Relaxed structures: P2/c ScTaO4(010) on P63mc BeO(10-10)

2 cells of ScTaO4(010) on 4 of BeO(10-10), with [001] along [1-21-3]; the film is strained by +0.7% and −5.0% in the plane and +2.5% along its normal. The learned potential PET-MAD placed the film on the substrate, for up to three pairs of terminations. DFT then relaxed up to 6 Å on each side of the interface, with the rest of the substrate held and the rest of the film rigid, and the same atoms of each slab alone.

The interface (56 Be, 120 O, 16 Sc and 16 Ta atoms), relaxed in r2SCAN+rVV10:
208
Lattice="2.6887 4.3662 0 -8.0661 4.3662 0 0 0 51.84" pbc="T T F"
O -2.69 2.743 6.659
O -0.001 2.743 6.659
O -5.379 7.109 6.659
O -2.69 7.109 6.659
Be -5.379 4.226 6.881
Be -2.69 4.226 6.881
Be -0.002 4.226 6.881
Be -5.379 8.592 6.881
Be -4.034 2.197 7.293
Be -1.345 2.197 7.293
Be 1.344 2.197 7.293
Be -4.034 6.563 7.293
O -6.724 4.905 7.358
O -4.035 4.905 7.358
O -1.346 4.905 7.358
O 1.342 4.905 7.358
O -4.034 2.722 8.951
O -1.345 2.722 8.951
O 1.343 2.722 8.951
Be -6.722 4.351 8.982
Be -4.033 4.351 8.982
Be -1.344 4.351 8.982
Be 1.344 4.351 8.982
O -4.034 7.088 8.951
O 0 0.537 9.709
Be -2.689 2.193 9.703
Be -0.001 2.193 9.703
O -5.377 4.903 9.709
O -2.689 4.903 9.709
O 0 4.903 9.709
Be -5.378 6.559 9.703
Be -2.689 6.559 9.703
Be 0 0 11.264
O -2.689 2.716 11.264
O 0 2.716 11.264
Be -5.377 4.366 11.264
Be -2.689 4.366 11.264
Be 0 4.366 11.264
O -5.377 7.082 11.264
O -2.689 7.082 11.264
Be -4.033 2.183 12.04
Be -1.344 2.183 12.04
Be 1.344 2.183 12.04
O -6.722 4.899 12.04
O -4.033 4.899 12.04
O -1.344 4.899 12.04
O 1.344 4.899 12.04
Be -4.033 6.549 12.04
O -4.033 2.716 13.592
O -1.344 2.716 13.592
O 1.344 2.716 13.592
Be -6.722 4.366 13.592
Be -4.033 4.366 13.592
Be -1.344 4.366 13.592
Be 1.344 4.366 13.592
O -4.033 7.082 13.592
O 0 0.533 14.368
Be -2.689 2.183 14.368
Be 0 2.183 14.368
O -5.377 4.899 14.368
O -2.689 4.899 14.368
O 0 4.899 14.368
Be -5.377 6.549 14.368
Be -2.689 6.549 14.368
Be 0 0 15.921
O -2.689 2.716 15.921
O 0 2.716 15.921
Be -5.377 4.366 15.921
Be -2.689 4.366 15.921
Be 0 4.366 15.921
O -5.377 7.082 15.921
O -2.689 7.082 15.921
Be -4.033 2.183 16.697
Be -1.344 2.183 16.697
Be 1.344 2.183 16.697
O -6.722 4.899 16.697
O -4.033 4.899 16.697
O -1.344 4.899 16.697
O 1.344 4.899 16.697
Be -4.033 6.549 16.697
Be -4.032 4.367 18.249
O -4.047 2.716 18.257
O -1.354 2.717 18.252
O 1.357 2.716 18.257
Be -6.715 4.374 18.256
Be -1.351 4.376 18.256
Be 1.342 4.378 18.258
O -4.02 7.089 18.262
O 0.008 0.541 18.994
Be -2.72 2.165 19.001
Be 0.001 2.173 18.962
O -5.356 4.901 19.02
O -2.707 4.902 19.019
O -0.012 4.9 18.996
Be -5.344 6.546 19.008
Be -2.69 6.54 19.056
Be -0.001 0.021 20.645
O -2.7 2.726 20.588
O 0.005 2.729 20.59
Be -5.386 4.351 20.603
Be -2.664 4.375 20.595
Be -0.02 4.397 20.65
O -5.363 7.092 20.616
O -2.696 7.08 20.663
Be -1.353 2.061 21.02
Be -6.712 6.422 21.027
O -6.689 4.939 21.247
O 1.338 4.953 21.231
O -1.379 4.921 21.274
O -4.033 4.888 21.393
Be -4.043 6.536 21.403
Be -1.329 6.464 21.37
O -3.85 2.53 23.096
O -4.14 6.741 23.113
Sc -4.015 4.603 23.437
O 0.151 0.667 23.502
O -0.149 4.143 23.454
Sc 0.016 2.419 24.395
Ta -0.764 5.563 24.408
Ta -4.569 8.009 24.455
O -5.51 4.5 24.827
O -2.514 4.738 24.812
O -1.783 1.979 25.059
O -6.254 7.22 25.071
O 0.403 0.693 26.119
O -3.859 2.546 26.118
O -0.369 4.152 26.085
O -4.172 6.674 26.142
Ta -2.162 3.441 26.533
Ta -5.872 5.775 26.55
Sc 1.358 4.61 27.325
Sc -2.663 6.79 27.476
O -1.421 2.243 27.78
O 1.455 2.614 27.79
O -5.344 4.463 27.767
O -2.68 4.75 27.759
O 0.045 0.395 29.087
O -3.988 2.578 29.087
O -0.004 4.457 29.088
O -4.037 6.64 29.088
Sc 0.021 2.425 29.417
Sc -4.012 4.608 29.417
Ta -0.652 5.702 30.345
Ta -4.686 7.885 30.345
O -1.6 2.209 30.707
O -5.633 4.392 30.707
O -2.393 4.827 30.709
O -6.426 7.01 30.709
O -3.738 2.643 31.947
O -0.255 4.389 31.947
O -7.771 4.827 31.947
O -4.288 6.573 31.947
Ta -1.996 3.518 32.31
Ta -6.029 5.701 32.31
Sc 1.363 4.609 33.239
Sc -2.67 6.792 33.239
O -1.348 2.275 33.567
O 1.391 2.578 33.569
O -5.381 4.458 33.567
O -2.642 4.761 33.569
O 0.045 0.395 34.905
O -3.988 2.578 34.905
O -0.004 4.457 34.907
O -4.037 6.64 34.907
Sc 0.021 2.425 35.236
Sc -4.012 4.608 35.236
Ta -0.652 5.702 36.163
Ta -4.686 7.885 36.163
O -1.6 2.209 36.526
O -5.633 4.392 36.526
O -2.393 4.827 36.527
O -6.426 7.01 36.527
O -3.738 2.643 37.766
O -0.255 4.389 37.766
O -7.771 4.827 37.766
O -4.288 6.573 37.766
Ta -1.996 3.518 38.129
Ta -6.029 5.701 38.129
Sc 1.363 4.609 39.057
Sc -2.67 6.792 39.057
O -1.348 2.275 39.386
O 1.391 2.578 39.387
O -5.381 4.458 39.386
O -2.642 4.761 39.387
O 0.05 0.403 40.694
O -3.983 2.586 40.694
O -0.011 4.449 40.697
O -4.044 6.632 40.697
Sc 0.021 2.425 41.076
Sc -4.012 4.608 41.076
Ta -0.653 5.702 41.926
Ta -4.686 7.885 41.926
O -1.607 2.171 42.352
O 1.643 2.688 42.356
O -5.64 4.354 42.352
O -2.39 4.871 42.356
O 0.308 0.528 43.521
O -3.725 2.712 43.521
O -0.275 4.332 43.527
O -4.308 6.516 43.527
Ta -2 3.521 44.047
Ta -6.033 5.704 44.047
Sc 1.363 4.61 44.57
Sc -2.67 6.793 44.57
O -1.551 2.137 45.201
O 1.581 2.718 45.204
O -5.584 4.32 45.201
O -2.452 4.901 45.204

The strained slab of P2/c ScTaO4(010) alone (64 O, 16 Sc and 16 Ta atoms), relaxed in r2SCAN+rVV10:
96
Lattice="2.6887 4.3662 0 -8.0661 4.3662 0 0 0 35.84" pbc="T T F"
O 0.235 0.528 6.956
O -3.798 2.711 6.955
O -0.196 4.324 6.957
O -4.229 6.507 6.957
Sc 0.021 2.425 7.565
Sc -4.012 4.608 7.565
Ta -0.652 5.701 8.112
Ta -4.685 7.884 8.112
O -1.61 2.148 8.625
O 1.65 2.705 8.626
O -5.643 4.332 8.625
O -2.383 4.888 8.626
O 0.3 0.499 9.805
O -3.733 2.683 9.805
O -0.26 4.354 9.806
O -4.293 6.538 9.806
Ta -1.996 3.517 10.226
Ta -6.029 5.7 10.226
Sc 1.365 4.609 11.085
Sc -2.668 6.792 11.085
O -1.353 2.265 11.456
O 1.395 2.587 11.456
O -5.386 4.448 11.456
O -2.638 4.77 11.456
O 0.047 0.394 12.77
O -3.986 2.577 12.77
O -0.003 4.457 12.771
O -4.036 6.64 12.771
Sc 0.022 2.425 13.1
Sc -4.011 4.608 13.1
Ta -0.651 5.701 14.028
Ta -4.684 7.885 14.028
O -1.598 2.209 14.39
O -5.632 4.392 14.39
O -2.392 4.827 14.392
O -6.425 7.01 14.392
O -3.736 2.643 15.63
O -0.253 4.389 15.63
O -7.769 4.826 15.63
O -4.286 6.572 15.63
Ta -1.995 3.517 15.993
Ta -6.028 5.7 15.993
Sc 1.365 4.609 16.922
Sc -2.668 6.792 16.922
O -1.347 2.274 17.25
O 1.393 2.578 17.252
O -5.38 4.457 17.25
O -2.64 4.761 17.252
O 0.047 0.394 18.588
O -3.986 2.577 18.588
O -0.003 4.457 18.59
O -4.036 6.64 18.59
Sc 0.022 2.425 18.919
Sc -4.011 4.608 18.919
Ta -0.651 5.701 19.846
Ta -4.684 7.885 19.846
O -1.598 2.209 20.209
O -5.632 4.392 20.209
O -2.392 4.827 20.21
O -6.425 7.01 20.21
O -3.736 2.643 21.449
O -0.253 4.389 21.449
O -7.769 4.826 21.449
O -4.286 6.572 21.449
Ta -1.995 3.517 21.812
Ta -6.028 5.7 21.812
Sc 1.365 4.609 22.74
Sc -2.668 6.792 22.74
O -1.347 2.274 23.069
O 1.393 2.578 23.07
O -5.38 4.457 23.069
O -2.64 4.761 23.07
O 0.051 0.403 24.377
O -3.982 2.586 24.377
O -0.01 4.449 24.38
O -4.043 6.632 24.38
Sc 0.023 2.424 24.759
Sc -4.01 4.607 24.759
Ta -0.651 5.702 25.609
Ta -4.684 7.885 25.609
O -1.606 2.171 26.035
O 1.644 2.688 26.039
O -5.639 4.354 26.035
O -2.389 4.871 26.039
O 0.309 0.528 27.204
O -3.724 2.711 27.204
O -0.274 4.332 27.21
O -4.307 6.515 27.21
Ta -1.999 3.521 27.73
Ta -6.032 5.704 27.73
Sc 1.364 4.61 28.253
Sc -2.669 6.793 28.253
O -1.549 2.137 28.884
O 1.582 2.718 28.887
O -5.582 4.32 28.884
O -2.451 4.901 28.887
